Relaxed crystal structures

LaMg4Sn2 (P42/mnm), relaxed in r2SCAN:
{"group": "P4_2/mnm", "cell": {"a": 8.81, "c": 4.574}, "sites": [["La", "2a", 0, 0, 0], ["Mg", "8i", 0.153, 0.5928, 0], ["Sn", "4f", 0.2956, 0.2956, 0]]}

KAu4Sn2 (I4/mcm), relaxed in r2SCAN:
{"group": "I4/mcm", "cell": {"a": 8.986, "c": 8.209}, "sites": [["K", "4a", 0, 0, 0.25], ["Au", "16l", 0.1512, 0.6512, 0.1664], ["Sn", "8h", 0.3579, 0.8579, 0]]}
